Relaxed crystal structures

Fe2VSb3O12 (I41md), relaxed in r2SCAN+U:
{"group": "I4_1md", "cell": {"a": 6.544, "c": 18.611}, "sites": [["V", "4a", 0, 0, 0], ["Fe", "4a", 0, 0, 0.3337], ["Fe", "4a", 0, 0, 0.6666], ["Sb", "4a", 0, 0, 0.1617], ["Sb", "4a", 0, 0, 0.4948], ["Sb", "4a", 0, 0, 0.8286], ["O", "8b", 0, 0.301, 0.9995], ["O", "8b", 0, 0.3041, 0.3323], ["O", "8b", 0, 0.3024, 0.6657], ["O", "8b", 0, 0.308, 0.1622], ["O", "8b", 0, 0.307, 0.4951], ["O", "8b", 0, 0.3073, 0.8281]]}
